Relaxed surfaces of Ir3ZnGa4 (P-4n2)

Miller indices refer to the conventional cell with roughly a = 5.8 Å, c = 14.2 Å. A slab's termination, or an adsorbate's site, needn't be the most stable one. Unless it was free, the lattice is the bulk crystal's, which may come from another functional.

A (103) slab (48 Ga, 36 Ir and 12 Zn atoms), relaxed in r2SCAN with the first 40 atoms held:
96
Lattice="5.8844 0 0 0 22.4693 0 0 0 25.0451" pbc="T T F"
Zn 4.931 0.264 10.561
Ga 2.031 4.534 10.604
Zn 3.895 11.499 10.561
Ga 0.911 15.769 10.604
Ga 4.914 9.073 10.8
Ga 3.912 20.307 10.8
Ga 1.101 1.877 10.963
Ga 1.841 13.112 10.963
Ga 4.545 6.068 11.433
Ga 4.281 17.302 11.433
Zn 1.989 10.001 11.741
Zn 0.953 21.236 11.741
Ir 2.942 0.162 11.972
Ir 0 11.397 11.972
Ir 0 3.977 12.061
Ir 2.942 7.792 12.15
Ir 2.942 15.212 12.061
Ir 0 19.026 12.15
Ga 3.853 2.43 12.261
Ga 4.973 13.665 12.261
Ir 2.942 4.668 12.939
Ir 0 15.903 12.939
Ir 0 0.974 13.004
Ir 0 8.439 12.971
Ir 2.942 12.209 13.004
Ir 2.942 19.673 12.971
Ga 0.97 6.18 13.079
Ga 1.972 17.414 13.079
Ga 4.043 10.013 13.403
Ga 4.783 21.248 13.403
Ga 1.339 2.876 13.946
Ga 1.603 14.111 13.946
Zn 3.895 6.876 14.202
Ga 0.911 11.146 14.245
Zn 4.931 18.11 14.202
Ga 2.031 22.38 14.245
Ga 4.914 4.45 14.441
Ga 3.912 15.684 14.441
Ga 1.841 8.489 14.603
Ga 1.101 19.724 14.603
Ga 4.279 2.926 7.341
Ga 4.547 14.161 7.341
Zn 1.131 3.446 8.001
Ga 1.717 6.874 7.959
Zn 1.811 14.68 8.001
Ga 1.225 18.108 7.959
Ga 4.624 10.76 8.162
Ga 4.203 21.995 8.162
Ir 3.098 4.811 8.412
Ga 4.187 7.012 8.443
Ir 5.728 16.045 8.412
Ga 4.64 18.247 8.443
Ir 5.841 1.358 8.549
Ir 2.985 12.593 8.549
Ir 0.091 8.648 8.572
Ir 2.851 19.883 8.572
Ga 1.235 10.842 8.932
Ga 1.708 22.076 8.932
Ir 2.875 1.782 9.181
Ir 3.004 9.12 9.179
Ir 0.067 13.016 9.181
Ir 5.823 20.355 9.179
Ir 0.089 5.58 9.387
Ir 2.853 16.815 9.387
Ga 4.781 3.406 9.842
Ga 4.045 14.641 9.842
Ga 1.218 7.537 10.522
Ga 1.724 18.772 10.522
Ga 4.495 1.401 14.931
Ga 4.332 12.635 14.931
Zn 1.935 5.339 15.235
Zn 1.007 16.573 15.235
Ir 2.913 10.64 15.72
Ir 0.03 21.875 15.72
Ir 3.024 3.168 15.824
Ir 5.832 6.871 15.757
Ir 5.803 14.403 15.824
Ir 2.994 18.105 15.757
Ga 4.792 9.089 16.175
Ga 4.035 20.324 16.175
Ir 2.995 0.102 16.518
Ir 5.832 11.336 16.518
Ir 0.098 3.888 16.608
Ir 2.888 7.518 16.64
Ir 2.844 15.123 16.608
Ir 0.055 18.753 16.64
Ga 1.166 1.671 16.736
Ga 1.777 12.906 16.736
Ga 4.063 5.357 16.941
Ga 4.764 16.591 16.941
Ga 1.321 9.36 17.168
Ga 1.622 20.595 17.168
Zn 4.545 1.925 17.443
Zn 4.281 13.16 17.443
Ga 1.304 5.791 17.629
Ga 1.638 17.025 17.629

A (103) slab (48 Ga, 36 Ir and 12 Zn atoms), relaxed in r2SCAN with the first 40 atoms held:
96
Lattice="5.8844 0 0 0 22.4693 0 0 0 25.2414" pbc="T T F"
Ga 1.339 2.876 10.502
Ga 1.603 14.111 10.502
Zn 3.895 6.876 10.758
Ga 0.911 11.146 10.8
Zn 4.931 18.11 10.758
Ga 2.031 22.38 10.8
Ga 4.914 4.45 10.997
Ga 3.912 15.684 10.997
Ga 1.841 8.489 11.159
Ga 1.101 19.724 11.159
Ga 4.545 1.445 11.629
Ga 4.281 12.679 11.629
Zn 1.989 5.378 11.937
Zn 0.953 16.613 11.937
Ir 0 6.774 12.169
Ir 2.942 18.008 12.169
Ir 2.942 3.169 12.346
Ir 2.942 10.589 12.257
Ir 0 14.403 12.346
Ir 0 21.823 12.257
Ga 4.973 9.042 12.457
Ga 3.853 20.276 12.457
Ir 2.942 0.045 13.135
Ir 0 11.28 13.135
Ir 0 3.815 13.168
Ir 2.942 7.586 13.2
Ir 2.942 15.05 13.168
Ir 0 18.821 13.2
Ga 0.97 1.556 13.275
Ga 1.972 12.791 13.275
Ga 4.043 5.39 13.599
Ga 4.783 16.625 13.599
Ga 1.603 9.488 14.143
Ga 1.339 20.722 14.143
Zn 3.895 2.253 14.398
Ga 0.911 6.522 14.441
Zn 4.931 13.487 14.398
Ga 2.031 17.757 14.441
Ga 3.912 11.061 14.637
Ga 4.914 22.296 14.637
Ga 1.753 5.731 7.416
Ga 4.24 20.791 7.55
Ga 4.43 9.431 7.609
Ga 1.573 2.107 7.892
Ga 1.294 13.358 7.993
Ga 4.761 6.165 8.189
Zn 1.794 9.88 8.236
Zn 1.143 21.277 8.207
Ga 4.158 17.385 8.345
Ir 3.08 0.236 8.606
Ir 0.135 4.049 8.598
Ir 2.891 7.668 8.57
Ir 5.734 11.336 8.588
Ga 4.088 2.486 8.688
Ga 4.703 13.589 8.672
Ir 2.868 15.215 8.715
Ir 5.824 19.2 8.737
Ga 1.697 17.427 9.106
Ir 3.002 4.646 9.423
Ir 5.778 15.762 9.352
Ir 2.868 19.611 9.372
Ir 0.04 0.975 9.533
Ir 5.849 8.412 9.49
Ir 2.869 12.141 9.525
Ga 0.999 6.192 9.851
Ga 4.778 21.252 10.035
Ga 4.018 10 10.078
Ga 1.856 3.863 14.743
Ga 1.032 15.142 14.663
Ga 4.473 19.245 15.11
Ga 4.236 8.077 15.234
Zn 1.97 0.71 15.426
Ir 5.855 2.183 15.892
Ir 2.917 5.944 15.878
Ir 0.077 17.315 15.909
Ir 2.958 13.702 16.031
Ir 3.031 21.015 16.026
Ir 0.014 9.784 16.101
Ga 4.817 4.387 16.252
Ir 2.945 10.145 16.611
Zn 1.264 11.946 16.596
Ga 4.156 15.793 16.555
Ir 5.797 6.607 16.698
Ir 0.035 14.117 16.662
Ir 2.996 17.975 16.717
Ir 2.885 2.889 16.826
Ir 0.111 21.747 16.807
Ga 1.742 8.097 17.019
Ga 4.587 12.005 17.004
Ga 1.168 19.532 16.955
Ga 4.078 0.739 17.158
Ga 1.703 15.841 17.185
Ga 1.325 4.699 17.388
Zn 4.572 19.774 17.628
Ga 1.331 1.161 17.824
Zn 4.455 8.458 17.769

A (102) slab (48 Ga, 36 Ir and 12 Zn atoms), relaxed in r2SCAN with the first 41 atoms held:
96
Lattice="5.8844 0 0 0 18.2137 0 0 0 28.6478" pbc="T T F"
Ga 4.545 12.532 11.651
Ir 2.942 0.65 11.962
Zn 4.931 6.672 11.957
Ga 1.101 8.333 12.027
Ir 2.942 14.365 12.009
Ga 1.603 2.702 12.506
Ga 3.912 4.342 12.676
Ir 0 10.609 12.684
Ir 0 15.163 12.684
Ga 4.043 16.792 12.792
Ga 3.853 9.134 13.189
Ga 0.97 12.971 13.241
Zn 0.953 5.44 13.412
Ir 2.942 6.854 13.36
Ir 2.942 11.462 13.406
Ga 0.911 18.07 13.391
Ga 4.281 1.524 13.897
Ir 0 7.856 14.208
Zn 3.895 13.878 14.202
Ir 0 3.357 14.254
Ga 1.841 15.538 14.273
Ga 1.339 9.908 14.751
Ir 2.942 4.155 14.93
Ga 4.914 11.548 14.921
Ir 2.942 17.815 14.93
Ga 4.783 5.784 15.038
Ga 4.973 16.339 15.435
Ga 1.972 1.963 15.486
Ga 2.031 7.062 15.636
Ir 0 14.06 15.605
Ir 0 0.454 15.651
Zn 1.989 12.646 15.657
Ga 4.545 8.73 16.142
Zn 4.931 2.87 16.448
Ga 1.101 4.53 16.518
Ir 2.942 10.563 16.5
Ir 2.942 15.062 16.453
Ga 1.603 17.113 16.997
Ga 3.912 0.54 17.167
Ir 0 6.807 17.175
Ir 0 11.361 17.175
Ga 4.472 16.691 7.504
Ir 2.83 0.351 7.643
Zn 5.247 10.487 7.629
Ga 1.206 16.768 7.825
Ir 5.816 0.749 8.051
Ga 4.144 8.372 8.234
Ga 1.708 12.803 8.166
Ga 3.986 2.421 8.374
Ir 0.035 14.672 8.405
Ga 4.173 12.972 8.659
Zn 1.228 9.133 8.842
Ir 2.914 15.117 8.756
Ga 0.743 3.067 8.913
Ir 3.08 10.739 8.91
Ga 4.107 5.48 9.635
Ir 0.099 11.665 9.721
Zn 3.947 17.953 9.708
Ga 1.676 0.862 9.825
Ir 0.003 7.209 9.762
Ir 2.938 7.882 10.344
Ir 2.861 3.397 10.36
Ga 4.742 15.533 10.469
Ga 4.851 9.545 10.581
Ga 1.054 13.895 10.566
Ga 1.856 5.756 10.882
Zn 1.968 16.421 10.957
Ir 5.828 4.243 11.056
Ga 4.937 1.957 11.216
Ga 2.086 10.901 11.155
Ir 5.849 17.846 11.199
Ga 4.301 13.25 17.539
Ga 1.054 9.166 17.641
Zn 0.935 1.561 17.721
Ga 3.95 5.315 17.816
Ga 0.997 14.221 17.813
Ir 2.97 3.073 17.993
Ir 3.028 7.624 17.998
Ga 2.032 11.709 18.543
Zn 4.094 10.115 18.61
Ir 0.033 3.933 18.702
Ga 3.993 16.106 18.773
Ir 5.734 17.83 18.844
Ga 1.507 5.892 19.055
Ir 2.709 0.151 19.247
Ga 4.643 1.839 19.488
Ga 5.115 8.008 19.514
Ir 2.844 14.002 19.541
Ir 5.673 14.513 19.872
Ga 1.556 2.31 19.965
Ga 1.514 16.28 19.971
Ir 0.153 10.316 20.147
Zn 1.879 8.384 20.183
Ga 4.547 12.349 20.517
Ir 2.755 10.711 20.65
Ga 1.222 12.639 20.915

A (113) slab (64 Ga, 48 Ir and 16 Zn atoms), relaxed in r2SCAN with the first 48 atoms held:
128
Lattice="8.3218 0 0 4.1609 18.683 0 0 0 27.4632" pbc="T T F"
Ga 4.254 4.976 11.449
Ga 8.811 16.107 11.494
Ga 6.544 6.641 11.633
Ir 8.322 13.707 11.728
Ir 4.161 7.563 11.804
Ga 11.018 13.968 11.838
Ir 8.322 1.419 11.879
Zn 2.08 2.687 12.033
Ga 5.625 13.844 11.976
Ga 8.229 4.153 12.366
Ir 2.08 5.342 12.605
Zn 3.428 11.539 12.578
Ir 6.241 11.539 12.578
Zn 9.054 11.539 12.578
Ir 10.402 17.736 12.55
Ga 4.068 0.242 12.79
Zn 6.241 1.708 13.123
Ga 5.625 9.234 13.179
Ir 4.161 2.975 13.276
Ga 2.697 9.11 13.317
Ir 8.322 9.371 13.427
Ir 4.161 15.514 13.352
Ga 6.544 16.437 13.522
Ga 8.811 6.97 13.661
Ga 4.254 18.101 13.707
Ga 5.939 4.515 14.001
Ir 2.08 0.807 14.126
Ga 3.672 6.566 14.111
Ir 6.241 7.004 14.098
Ga 7.832 13.731 14.14
Ir 10.402 13.293 14.153
Ga 10.1 15.783 14.25
Ga 8.414 2.196 14.545
Ga 4.65 13.327 14.59
Ga 2.383 3.861 14.729
Ir 4.161 10.927 14.824
Ir 8.322 4.783 14.9
Ga 6.857 11.188 14.934
Ir 8.322 17.322 14.975
Ga 9.786 11.064 15.072
Zn 10.402 18.59 15.129
Ga 4.068 1.373 15.462
Ir 6.241 14.956 15.646
Ir 6.241 2.562 15.701
Ir 2.08 8.759 15.674
Zn 4.893 8.759 15.674
Zn 7.589 8.759 15.674
Ga 4.068 16.145 15.886
Ir 8.353 2.488 7.418
Ga 2.291 3.567 7.52
Ga 8.381 4.911 7.673
Ga 6.018 2.878 8.029
Ga 0.545 0.212 8.143
Ir 6.388 0.291 8.072
Ga 4.092 1.039 8.102
Ir 1.927 6.404 8.379
Ga 8.137 7.749 8.376
Ga 2.127 8.881 8.699
Ir 4.02 16.594 8.661
Ga 9.83 16.708 8.739
Ga 6.444 17.109 8.837
Ir 4.164 4.258 8.87
Zn 6.215 5.58 8.894
Ir 8.329 10.277 8.987
Ga 4.133 6.859 9.253
Zn 4.98 14.383 9.26
Ir 2.153 1.719 9.362
Zn 8.06 14.674 9.404
Ir 10.65 14.481 9.526
Ir 6.177 8.18 9.697
Ga 8.252 2.891 9.816
Ga 9.891 12.085 9.777
Ga 6.741 12.037 10.029
Zn 2.061 4.376 10.147
Ir 8.27 5.63 10.21
Ir 8.27 18.236 10.204
Ir 4.171 12.329 10.361
Ga 6.521 0.531 10.47
Ga 4.575 9.865 10.488
Ga 4.231 2.177 10.712
Ir 6.228 3.577 11.037
Ga 1.731 7.276 10.969
Ir 10.426 9.808 10.993
Ga 11.997 16.507 11.043
Ga 7.652 9.582 11.147
Ir 6.298 16.028 11.05
Ga 5.973 18.559 11.3
Zn 6.221 17.507 16.238
Ga 9.698 6.433 16.275
Ir 8.333 0.165 16.371
Ga 6.817 6.322 16.379
Ir 8.311 12.773 16.46
Ga 10.499 14.031 16.479
Ga 4.576 4.175 16.597
Ir 4.073 6.66 16.676
Ga 8.305 15.49 16.815
Ga 1.829 1.702 16.885
Ga 7.79 3.835 17.198
Ir 2.087 4.237 17.238
Ir 6.371 10.431 17.244
Ir 10.442 16.819 17.232
Ga 3.936 11.319 17.302
Ga 6.069 12.963 17.398
Ga 8.405 18.231 17.426
Ga 6.543 1.14 17.755
Ga 8.919 10.574 17.835
Ir 4.188 14.404 17.822
Ir 8.305 8.115 17.933
Ir 4.089 2.053 18.049
Ga 2.448 7.992 18.107
Ga 5.732 8.212 18.164
Ir 10.424 12.533 18.418
Ga 4.294 17.036 18.412
Ir 6.374 5.861 18.69
Zn 3.81 5.401 18.835
Zn 6.18 15.492 18.833
Ir 6.253 18.413 18.764
Zn 8.947 5.905 18.974
Ga 8.362 13.827 18.984
Ir 8.419 16.358 19.232
Zn 10.629 14.999 19.328
Ga 2.168 2.919 19.384
Ir 8.147 3.598 19.542
Ga 5.631 3.656 19.479
Ga 0.325 1.073 19.816
Ga 10.427 17.673 19.799
Ga 4.016 0.34 20.095
Ir 6.254 1.403 20.145

A (112) slab (48 Ga, 36 Ir and 12 Zn atoms), relaxed in r2SCAN:
96
Lattice="8.3218 0 0 0 16.2015 0 0 0 24.7275" pbc="T T F"
Zn 6.289 8.149 7.366
Ga 4.026 14.867 7.541
Ga 5.955 3.095 7.609
Ga 3.979 6.946 7.697
Ir 6.171 13.609 7.679
Ga 0.174 14.379 7.717
Ir 4.183 1.292 7.841
Ir 6.098 5.622 7.827
Ga 1.901 2.244 7.9
Ir 4.227 9.49 7.943
Ga 5.993 11.197 7.969
Ga 0.087 6.36 8.094
Zn 8.194 0.983 8.57
Ir 2.031 15.857 8.573
Zn 6.052 15.899 8.683
Ir 8.315 3.749 8.758
Ga 2.135 5.055 8.915
Ir 1.988 7.838 8.937
Ga 2.25 10.642 8.868
Ir 8.291 11.9 8.955
Ga 0.009 9.255 9.134
Ga 1.634 13.707 9.751
Ir 6.237 1.86 9.946
Zn 6.35 7.145 9.926
Ga 3.741 2.335 9.952
Ga 6.026 4.361 9.99
Ga 6.858 13.683 10.021
Ir 4.212 14.162 10.001
Ir 4.127 5.908 10.103
Ga 4.12 8.511 10.178
Ir 6.215 9.896 10.15
Ga 4.606 11.771 10.702
Ga 0.224 2.103 10.938
Ir 8.229 15.761 10.888
Ga 2.553 16.074 11.041
Ir 2.052 3.733 11.103
Ga 8.271 5.116 11.053
Ir 2.092 11.782 11.194
Zn 2.032 6.482 11.271
Ir 8.265 7.79 11.338
Ga 5.527 16.002 11.277
Ga 1.832 9.316 11.439
Ga 7.837 11.352 11.428
Ga 4.163 4.337 12.241
Ir 4.076 1.632 12.318
Ga 6.323 2.739 12.295
Ir 6.222 5.74 12.364
Ga 6.323 8.74 12.432
Ir 4.076 9.847 12.409
Zn 0.671 13.84 12.364
Zn 3.442 13.84 12.364
Ir 6.206 13.84 12.364
Ga 4.163 7.142 12.487
Ga 7.837 0.127 13.3
Ga 1.832 2.163 13.288
Ir 8.265 3.689 13.39
Zn 2.032 4.997 13.457
Ga 5.527 11.679 13.451
Ir 2.092 15.899 13.533
Ir 2.052 7.746 13.625
Ga 8.271 6.363 13.674
Ga 2.553 11.607 13.686
Ga 0.224 9.376 13.789
Ir 8.229 11.919 13.84
Ga 4.606 15.909 14.025
Ga 4.12 2.968 14.55
Ir 6.215 1.583 14.577
Ir 4.127 5.571 14.625
Ga 6.026 7.118 14.737
Ir 4.212 13.518 14.726
Ga 6.858 13.997 14.707
Zn 6.35 4.334 14.802
Ga 3.741 9.144 14.775
Ir 6.237 9.619 14.782
Ga 1.634 13.973 14.977
Ga 0.009 2.224 15.593
Ir 1.988 3.642 15.791
Ga 2.135 6.424 15.813
Ir 8.291 15.78 15.773
Ga 2.25 0.837 15.86
Ir 8.315 7.73 15.97
Zn 6.052 11.782 16.044
Zn 8.194 10.496 16.158
Ir 2.031 11.823 16.155
Ga 0.087 5.119 16.633
Ga 5.993 0.282 16.759
Ir 4.227 1.989 16.785
Ga 1.901 9.235 16.828
Ir 6.098 5.857 16.901
Ir 4.183 10.187 16.886
Ga 3.979 4.533 17.031
Ga 0.174 13.301 17.01
Ir 6.171 14.071 17.049
Ga 5.955 8.384 17.118
Ga 4.026 12.814 17.186
Zn 6.289 3.33 17.362
